Relaxed crystal structures

V3Si (Pm-3n), no spin, relaxed in r2SCAN:
{"group": "Pm-3n", "cell": {"a": 4.678}, "sites": [["V", "6c", 0.25, 0, 0.5], ["Si", "2a", 0, 0, 0]]}

V2SiB2 (Cmmm), relaxed in r2SCAN:
{"group": "Cmmm", "cell": {"a": 2.995, "b": 10.355, "c": 3.087}, "sites": [["Si", "2a", 0, 0, 0], ["B", "4i", 0, 0.2059, 0], ["V", "4j", 0, 0.3636, 0.5]]}

CrSiB (Cmcm), no spin, relaxed in r2SCAN:
{"group": "Cmcm", "cell": {"a": 2.942, "b": 12.592, "c": 3.039}, "sites": [["Cr", "4c", 0, 0.3991, 0.25], ["Si", "4c", 0, 0.1996, 0.25], ["B", "4c", 0, 0.033, 0.25]]}
